Relaxed structures from a DFT study of XeF2 adsorbed on Si0.5Ge0.5(100), with OH on each dimer's Si and H on its Ge, on alternate sides of the row

They can include metastable forms and reference structures, such as a clean host or a free molecule. Learned potentials proposed many of the starting structures, and made any amorphous part.

A slab (F2Ge28H24O4Si28Xe), relaxed in r2SCAN+rVV10 with the first 32 atoms held:
87
Lattice="11.0667 0 0 0 11.0667 0 0 0 32" pbc="T T F"
H 3.598 0.842 5.015
H 9.121 0.841 5.006
H 4.704 1.916 5.021
H 10.257 1.954 5.036
H 0.807 3.582 5.037
H 6.372 3.599 5.017
H 1.93 4.685 5.029
H 7.483 4.721 5.046
H 9.133 6.326 5.044
H 3.584 6.371 5
H 4.724 7.489 5.036
H 10.237 7.505 5.044
H 0.831 9.102 5.049
H 6.342 9.119 5.042
H 1.928 10.234 5.017
H 7.467 10.225 5.018
Ge 2.767 0 5.959
Ge 8.3 0 5.959
Si 0 2.767 5.959
Ge 5.533 2.767 5.959
Ge 2.767 5.533 5.959
Si 8.3 5.533 5.959
Si 0 8.3 5.959
Si 5.533 8.3 5.959
Si 1.383 1.383 7.343
Ge 6.917 1.383 7.343
Si 4.15 4.15 7.343
Ge 9.683 4.15 7.343
Si 1.383 6.917 7.343
Si 6.917 6.917 7.343
Ge 4.15 9.683 7.343
Ge 9.683 9.683 7.343
Si 2.722 2.806 8.675
Si 0.046 5.517 8.701
Ge 5.536 5.534 8.72
Ge 2.756 8.276 8.742
Si 8.255 8.304 8.69
Si 5.546 11.048 8.715
Ge 0.005 0.04 8.763
Ge 8.333 2.739 8.784
Ge 4.113 1.382 9.989
Ge 9.662 6.903 9.991
Si 1.365 4.134 10.128
Si 6.938 4.163 10.058
Si 1.405 9.697 10.066
Si 9.716 1.394 10.22
Ge 4.167 6.922 10.22
Ge 6.899 9.665 10.168
Ge 5.529 2.784 11.359
Si 8.281 5.541 11.364
Ge 11.051 8.327 11.372
Si 2.782 11.045 11.378
Si 0.033 2.766 11.563
Ge 2.729 5.497 11.604
Si 5.538 8.303 11.65
Ge 8.336 11.058 11.622
Si 1.445 1.292 12.806
Si 6.982 6.833 12.849
Ge 6.827 1.433 12.911
Ge 4.223 4.095 12.943
Ge 9.636 4.223 12.852
Ge 1.29 6.981 12.928
Si 9.76 9.611 12.913
Si 4.09 9.755 12.881
Si 4.996 0.471 14.111
Ge 3.248 2.188 14.114
Si 6.07 5.063 14.135
Si 10.533 6.025 14.136
Ge 8.802 7.769 14.112
Ge 2.236 8.888 14.132
Si 0.473 10.615 14.074
Ge 7.775 3.306 14.152
H 2.829 2.51 15.564
H 8.175 2.949 15.595
H 8.402 8.135 15.553
H 2.591 8.545 15.591
O 11.061 11.064 15.6
O 5.399 0.06 15.68
O 5.727 5.478 15.695
O 10.882 5.481 15.663
H 5.468 6.41 15.782
F 5.36 8.158 15.823
H 0.538 0.655 16.041
H 5.812 0.779 16.17
H 0.249 6.1 16.256
Xe 6.005 8.715 17.668
F 6.621 9.219 19.485

A slab (F2Ge28H24O4Si28Xe), relaxed in r2SCAN+rVV10 with the first 32 atoms held:
87
Lattice="11.0667 0 0 0 11.0667 0 0 0 32" pbc="T T F"
H 3.598 0.842 5.015
H 9.121 0.841 5.006
H 4.704 1.916 5.021
H 10.257 1.954 5.036
H 0.807 3.582 5.037
H 6.372 3.599 5.017
H 1.93 4.685 5.029
H 7.483 4.721 5.046
H 9.133 6.326 5.044
H 3.584 6.371 5
H 4.724 7.489 5.036
H 10.237 7.505 5.044
H 0.831 9.102 5.049
H 6.342 9.119 5.042
H 1.928 10.234 5.017
H 7.467 10.225 5.018
Ge 2.767 0 5.959
Ge 8.3 0 5.959
Si 0 2.767 5.959
Ge 5.533 2.767 5.959
Ge 2.767 5.533 5.959
Si 8.3 5.533 5.959
Si 0 8.3 5.959
Si 5.533 8.3 5.959
Si 1.383 1.383 7.343
Ge 6.917 1.383 7.343
Si 4.15 4.15 7.343
Ge 9.683 4.15 7.343
Si 1.383 6.917 7.343
Si 6.917 6.917 7.343
Ge 4.15 9.683 7.343
Ge 9.683 9.683 7.343
Si 2.721 2.807 8.676
Si 0.047 5.514 8.703
Ge 5.541 5.528 8.723
Ge 2.755 8.276 8.74
Si 8.256 8.303 8.689
Si 5.545 11.052 8.714
Ge 0 0.046 8.761
Ge 8.334 2.739 8.787
Ge 4.116 1.388 9.99
Ge 9.66 6.898 9.989
Si 1.361 4.127 10.134
Si 6.942 4.159 10.069
Si 1.4 9.701 10.054
Si 9.719 1.401 10.228
Ge 4.164 6.914 10.213
Ge 6.903 9.673 10.163
Ge 5.532 2.779 11.376
Si 8.293 5.531 11.376
Ge 11.049 8.33 11.358
Si 2.768 11.056 11.363
Ge 8.339 -0.001 11.626
Si 0.036 2.764 11.587
Ge 2.727 5.49 11.604
Si 5.534 8.306 11.625
Si 1.448 1.283 12.825
Si 6.978 6.843 12.828
Si 4.08 9.757 12.836
Ge 6.829 1.431 12.936
Ge 9.641 4.22 12.894
Ge 1.288 6.983 12.91
Si 9.773 9.62 12.902
Ge 4.207 4.08 12.954
Si 5.003 0.427 14.114
Ge 3.262 2.162 14.135
Si 6.032 5.1 14.117
Si 10.526 6.063 14.133
Ge 8.788 7.792 14.093
Ge 2.257 8.867 14.119
Si 0.503 10.584 14.09
Ge 7.748 3.334 14.168
H 8.373 8.145 15.536
H 2.86 2.498 15.584
H 8.116 2.99 15.625
O 5.564 5.553 15.644
H 2.653 8.511 15.563
O 5.372 10.931 15.63
O 0.143 11.013 15.645
H 10.999 0.89 15.728
O 10.899 5.653 15.708
F 10.933 2.648 15.767
H 6.071 6.259 16.056
H 5.842 0.468 16.212
H 0.196 6.381 16.223
Xe 0.44 3.181 17.642
F 0.986 3.664 19.488

A slab (F2Ge28H24O4Si28Xe), relaxed in r2SCAN+rVV10 with the first 32 atoms held:
87
Lattice="11.0667 0 0 0 11.0667 0 0 0 32" pbc="T T F"
H 3.598 0.842 5.015
H 9.121 0.841 5.006
H 4.704 1.916 5.021
H 10.257 1.954 5.036
H 0.807 3.582 5.037
H 6.372 3.599 5.017
H 1.93 4.685 5.029
H 7.483 4.721 5.046
H 9.133 6.326 5.044
H 3.584 6.371 5
H 4.724 7.489 5.036
H 10.237 7.505 5.044
H 0.831 9.102 5.049
H 6.342 9.119 5.042
H 1.928 10.234 5.017
H 7.467 10.225 5.018
Ge 2.767 0 5.959
Ge 8.3 0 5.959
Si 0 2.767 5.959
Ge 5.533 2.767 5.959
Ge 2.767 5.533 5.959
Si 8.3 5.533 5.959
Si 0 8.3 5.959
Si 5.533 8.3 5.959
Si 1.383 1.383 7.343
Ge 6.917 1.383 7.343
Si 4.15 4.15 7.343
Ge 9.683 4.15 7.343
Si 1.383 6.917 7.343
Si 6.917 6.917 7.343
Ge 4.15 9.683 7.343
Ge 9.683 9.683 7.343
Si 2.749 2.798 8.672
Si 0.035 5.521 8.699
Ge 5.528 5.534 8.724
Ge 2.751 8.279 8.741
Si 8.265 8.289 8.689
Si 5.543 11.065 8.711
Ge -0.001 0.039 8.764
Ge 8.335 2.735 8.789
Ge 4.146 1.404 10.032
Ge 9.649 6.883 10.026
Si 1.379 4.133 10.08
Si 6.928 4.156 10.059
Si 1.396 9.695 10.067
Ge 6.904 9.675 10.124
Si 9.713 1.392 10.23
Ge 4.156 6.923 10.222
Ge 5.57 2.812 11.445
Si 8.229 5.52 11.399
Ge 11.049 8.319 11.388
Si 2.769 11.062 11.365
Si 0.078 2.775 11.518
Ge 2.694 5.49 11.585
Si 5.537 8.348 11.598
Ge 8.322 11.032 11.616
Si 1.441 1.289 12.814
Ge 9.706 4.252 12.797
Si 6.968 6.915 12.824
Si 4.077 9.77 12.836
Ge 4.158 4.096 12.948
Si 9.771 9.614 12.926
Ge 6.814 1.374 12.98
Ge 1.291 6.979 12.95
Ge 8.625 2.537 14.132
Ge 8.794 7.784 14.133
Ge 2.273 8.875 14.131
Si 0.518 10.582 14.095
Si 4.956 0.425 14.168
Ge 3.228 2.179 14.152
Si 5.59 5.569 14.156
Si 10.531 6.039 14.163
H 9.696 1.421 14.279
F 6.563 4.628 15.032
O 4.77 6.571 15.158
H 2.781 2.53 15.581
H 3.993 6.253 15.626
H 8.36 8.141 15.561
H 2.658 8.558 15.58
O 10.944 5.538 15.682
O 0.272 10.927 15.696
O 5.298 10.905 15.671
F 8.527 3.01 15.837
H 10.682 0.534 15.898
H 10.308 4.962 16.122
H 5.535 0.475 16.353
Xe 5.566 2.898 17.822

A slab (F2Ge28H24O4Si28Xe), relaxed in r2SCAN+rVV10 with the first 32 atoms held:
87
Lattice="11.0667 0 0 0 11.0667 0 0 0 32" pbc="T T F"
H 3.598 0.842 5.015
H 9.121 0.841 5.006
H 4.704 1.916 5.021
H 10.257 1.954 5.036
H 0.807 3.582 5.037
H 6.372 3.599 5.017
H 1.93 4.685 5.029
H 7.483 4.721 5.046
H 9.133 6.326 5.044
H 3.584 6.371 5
H 4.724 7.489 5.036
H 10.237 7.505 5.044
H 0.831 9.102 5.049
H 6.342 9.119 5.042
H 1.928 10.234 5.017
H 7.467 10.225 5.018
Ge 2.767 0 5.959
Ge 8.3 0 5.959
Si 0 2.767 5.959
Ge 5.533 2.767 5.959
Ge 2.767 5.533 5.959
Si 8.3 5.533 5.959
Si 0 8.3 5.959
Si 5.533 8.3 5.959
Si 1.383 1.383 7.343
Ge 6.917 1.383 7.343
Si 4.15 4.15 7.343
Ge 9.683 4.15 7.343
Si 1.383 6.917 7.343
Si 6.917 6.917 7.343
Ge 4.15 9.683 7.343
Ge 9.683 9.683 7.343
Si 2.722 2.806 8.675
Si 0.046 5.517 8.701
Ge 5.536 5.534 8.72
Ge 2.756 8.277 8.742
Si 8.255 8.304 8.69
Si 5.546 11.048 8.715
Ge 0.005 0.04 8.763
Ge 8.333 2.739 8.784
Ge 4.113 1.382 9.989
Ge 9.663 6.903 9.991
Si 1.365 4.134 10.128
Si 6.938 4.163 10.058
Si 1.406 9.697 10.066
Si 9.716 1.394 10.22
Ge 4.167 6.922 10.22
Ge 6.899 9.665 10.168
Ge 5.529 2.785 11.36
Si 8.281 5.541 11.364
Ge 11.051 8.327 11.372
Si 2.783 11.046 11.378
Si 0.033 2.766 11.564
Ge 2.729 5.497 11.604
Si 5.538 8.303 11.65
Ge 8.336 11.059 11.622
Si 1.445 1.292 12.806
Si 6.982 6.833 12.849
Ge 6.827 1.434 12.911
Ge 4.223 4.096 12.943
Ge 9.636 4.223 12.852
Ge 1.29 6.981 12.928
Si 9.761 9.612 12.913
Si 4.09 9.756 12.881
Si 4.996 0.472 14.111
Ge 3.248 2.189 14.114
Si 6.07 5.064 14.135
Si 10.533 6.025 14.136
Ge 8.802 7.77 14.111
Ge 2.236 8.889 14.133
Si 0.474 10.615 14.074
Ge 7.775 3.307 14.152
H 2.829 2.51 15.564
H 8.175 2.95 15.595
H 8.403 8.135 15.552
H 2.592 8.545 15.591
O 11.061 11.064 15.6
O 5.399 0.061 15.681
O 5.728 5.48 15.695
O 10.88 5.482 15.664
H 5.468 6.412 15.783
F 5.363 8.16 15.829
H 0.539 0.655 16.042
H 5.808 0.781 16.172
H 0.245 6.102 16.257
Xe 6.025 8.718 17.666
F 6.658 9.224 19.477

A slab (F2Ge28H24O4Si28Xe), relaxed in r2SCAN+rVV10 with the first 32 atoms held:
87
Lattice="11.0667 0 0 0 11.0667 0 0 0 32" pbc="T T F"
H 3.598 0.842 5.015
H 9.121 0.841 5.006
H 4.704 1.916 5.021
H 10.257 1.954 5.036
H 0.807 3.582 5.037
H 6.372 3.599 5.017
H 1.93 4.685 5.029
H 7.483 4.721 5.046
H 9.133 6.326 5.044
H 3.584 6.371 5
H 4.724 7.489 5.036
H 10.237 7.505 5.044
H 0.831 9.102 5.049
H 6.342 9.119 5.042
H 1.928 10.234 5.017
H 7.467 10.225 5.018
Ge 2.767 0 5.959
Ge 8.3 0 5.959
Si 0 2.767 5.959
Ge 5.533 2.767 5.959
Ge 2.767 5.533 5.959
Si 8.3 5.533 5.959
Si 0 8.3 5.959
Si 5.533 8.3 5.959
Si 1.383 1.383 7.343
Ge 6.917 1.383 7.343
Si 4.15 4.15 7.343
Ge 9.683 4.15 7.343
Si 1.383 6.917 7.343
Si 6.917 6.917 7.343
Ge 4.15 9.683 7.343
Ge 9.683 9.683 7.343
Si 5.542 0.001 8.713
Si 2.751 2.799 8.671
Si 0.035 5.521 8.699
Ge 5.526 5.533 8.723
Ge 2.75 8.278 8.742
Si 8.266 8.293 8.688
Ge 11.065 0.036 8.765
Ge 8.334 2.735 8.789
Ge 4.146 1.408 10.035
Ge 9.649 6.887 10.023
Si 1.383 4.135 10.078
Si 6.921 4.152 10.058
Si 1.39 9.688 10.069
Ge 6.91 9.682 10.124
Si 9.716 1.392 10.23
Ge 4.152 6.918 10.223
Si 8.227 5.52 11.383
Ge 11.051 8.307 11.401
Si 2.761 11.065 11.358
Si 0.082 2.777 11.511
Ge 5.569 2.814 11.459
Ge 2.69 5.486 11.596
Si 5.542 8.346 11.584
Ge 8.324 11.044 11.627
Si 1.442 1.291 12.816
Ge 9.701 4.251 12.772
Si 6.967 6.91 12.812
Si 4.078 9.768 12.811
Si 9.766 9.611 12.927
Ge 6.826 1.392 13.002
Ge 4.157 4.1 12.964
Ge 1.287 6.963 12.976
Ge 8.65 2.555 14.146
Ge 8.79 7.78 14.127
Ge 2.275 8.877 14.112
Si 0.508 10.581 14.083
Si 4.962 0.41 14.152
Ge 3.238 2.17 14.156
Si 5.56 5.602 14.162
Si 10.509 6.018 14.17
H 9.701 1.449 14.352
F 6.521 4.734 15.114
O 4.574 6.519 15.096
H 4.909 7.331 15.488
H 2.786 2.499 15.591
H 8.343 8.137 15.553
H 2.663 8.592 15.57
O 5.28 10.836 15.646
O 0.086 10.938 15.646
O 10.834 5.481 15.694
F 8.551 3.17 15.806
H 10.194 4.852 16.052
H 0.739 0.325 16.185
H 5.607 0.372 16.323
Xe 5.681 2.767 17.8

A slab (F2Ge28H24O4Si28Xe), relaxed in r2SCAN+rVV10 with the first 32 atoms held:
87
Lattice="11.0667 0 0 0 11.0667 0 0 0 32" pbc="T T F"
H 3.598 0.842 5.015
H 9.121 0.841 5.006
H 4.704 1.916 5.021
H 10.257 1.954 5.036
H 0.807 3.582 5.037
H 6.372 3.599 5.017
H 1.93 4.685 5.029
H 7.483 4.721 5.046
H 9.133 6.326 5.044
H 3.584 6.371 5
H 4.724 7.489 5.036
H 10.237 7.505 5.044
H 0.831 9.102 5.049
H 6.342 9.119 5.042
H 1.928 10.234 5.017
H 7.467 10.225 5.018
Ge 2.767 0 5.959
Ge 8.3 0 5.959
Si 0 2.767 5.959
Ge 5.533 2.767 5.959
Ge 2.767 5.533 5.959
Si 8.3 5.533 5.959
Si 0 8.3 5.959
Si 5.533 8.3 5.959
Si 1.383 1.383 7.343
Ge 6.917 1.383 7.343
Si 4.15 4.15 7.343
Ge 9.683 4.15 7.343
Si 1.383 6.917 7.343
Si 6.917 6.917 7.343
Ge 4.15 9.683 7.343
Ge 9.683 9.683 7.343
Si 2.75 2.798 8.671
Si 0.033 5.522 8.699
Ge 5.526 5.534 8.723
Ge 2.75 8.279 8.742
Si 8.265 8.293 8.689
Si 5.542 11.066 8.713
Ge -0.001 0.037 8.765
Ge 8.334 2.735 8.789
Ge 4.145 1.404 10.034
Ge 9.647 6.886 10.024
Si 1.378 4.133 10.075
Si 6.924 4.155 10.057
Si 1.395 9.693 10.07
Ge 6.907 9.678 10.127
Si 9.714 1.391 10.23
Ge 4.156 6.923 10.222
Si 8.226 5.521 11.391
Ge 11.047 8.316 11.393
Si 2.769 11.061 11.367
Si 0.079 2.776 11.512
Ge 5.571 2.811 11.45
Ge 2.689 5.488 11.582
Si 5.542 8.346 11.596
Ge 8.321 11.041 11.625
Si 1.438 1.289 12.815
Ge 9.7 4.25 12.779
Si 6.968 6.909 12.823
Si 4.085 9.769 12.832
Ge 4.155 4.1 12.947
Si 9.762 9.608 12.929
Ge 6.826 1.393 12.996
Ge 1.287 6.97 12.956
Ge 3.234 2.175 14.145
Ge 8.644 2.554 14.149
Ge 8.791 7.777 14.137
Ge 2.273 8.879 14.113
Si 0.503 10.579 14.082
Si 4.965 0.424 14.162
Si 5.556 5.6 14.158
Si 10.52 6.024 14.16
H 9.698 1.45 14.357
F 6.473 4.692 15.116
O 4.703 6.654 15.076
H 2.787 2.514 15.582
H 3.934 6.351 15.566
H 8.356 8.135 15.564
H 2.644 8.578 15.573
O 0.082 10.939 15.645
O 10.896 5.494 15.679
O 5.284 10.903 15.671
F 8.523 3.156 15.81
H 10.255 4.889 16.072
H 0.747 0.301 16.19
H 5.637 0.453 16.321
Xe 5.677 2.829 17.872

A slab (F2Ge28H24O4Si28Xe), relaxed in r2SCAN+rVV10 with the first 32 atoms held:
87
Lattice="11.0667 0 0 0 11.0667 0 0 0 32" pbc="T T F"
H 3.598 0.842 5.015
H 9.121 0.841 5.006
H 4.704 1.916 5.021
H 10.257 1.954 5.036
H 0.807 3.582 5.037
H 6.372 3.599 5.017
H 1.93 4.685 5.029
H 7.483 4.721 5.046
H 9.133 6.326 5.044
H 3.584 6.371 5
H 4.724 7.489 5.036
H 10.237 7.505 5.044
H 0.831 9.102 5.049
H 6.342 9.119 5.042
H 1.928 10.234 5.017
H 7.467 10.225 5.018
Ge 2.767 0 5.959
Ge 8.3 0 5.959
Si 0 2.767 5.959
Ge 5.533 2.767 5.959
Ge 2.767 5.533 5.959
Si 8.3 5.533 5.959
Si 0 8.3 5.959
Si 5.533 8.3 5.959
Si 1.383 1.383 7.343
Ge 6.917 1.383 7.343
Si 4.15 4.15 7.343
Ge 9.683 4.15 7.343
Si 1.383 6.917 7.343
Si 6.917 6.917 7.343
Ge 4.15 9.683 7.343
Ge 9.683 9.683 7.343
Si 2.737 2.802 8.675
Si 0.033 5.518 8.702
Ge 5.533 5.534 8.723
Ge 2.752 8.28 8.74
Si 8.265 8.288 8.689
Si 5.544 11.062 8.71
Ge -0.001 0.044 8.763
Ge 8.337 2.736 8.789
Ge 4.139 1.402 10.018
Ge 9.648 6.882 10.027
Si 1.358 4.125 10.097
Si 6.939 4.163 10.061
Si 1.397 9.7 10.059
Ge 6.912 9.677 10.127
Si 9.716 1.396 10.233
Ge 4.159 6.92 10.216
Si 2.767 0.001 11.36
Ge 5.568 2.809 11.418
Si 8.243 5.517 11.417
Ge 11.05 8.324 11.374
Si 0.056 2.767 11.559
Ge 2.696 5.483 11.573
Si 5.545 8.343 11.591
Ge 8.342 11.03 11.615
Si 1.442 1.279 12.826
Si 6.968 6.911 12.835
Si 4.082 9.765 12.818
Ge 6.826 1.377 12.938
Ge 4.162 4.084 12.929
Ge 9.691 4.249 12.865
Ge 1.3 6.979 12.921
Si 9.79 9.618 12.924
Si 4.973 0.426 14.126
Ge 3.241 2.172 14.143
Si 5.511 5.611 14.148
Ge 8.797 7.802 14.131
Ge 2.279 8.865 14.106
Si 0.537 10.566 14.105
Ge 8.393 2.71 14.243
Si 10.541 6.081 14.169
F 9.644 1.465 14.61
O 4.444 6.514 15.004
F 6.421 4.786 15.195
H 4.755 7.282 15.495
H 2.829 2.526 15.583
H 8.379 8.167 15.562
H 2.66 8.557 15.56
O 5.327 10.904 15.636
H 8.06 3.098 15.683
O 10.86 5.702 15.747
O 0.318 10.872 15.712
H 10.71 0.48 15.857
H 0.691 5.435 15.962
H 5.639 0.463 16.294
Xe 5.958 8.126 17.997
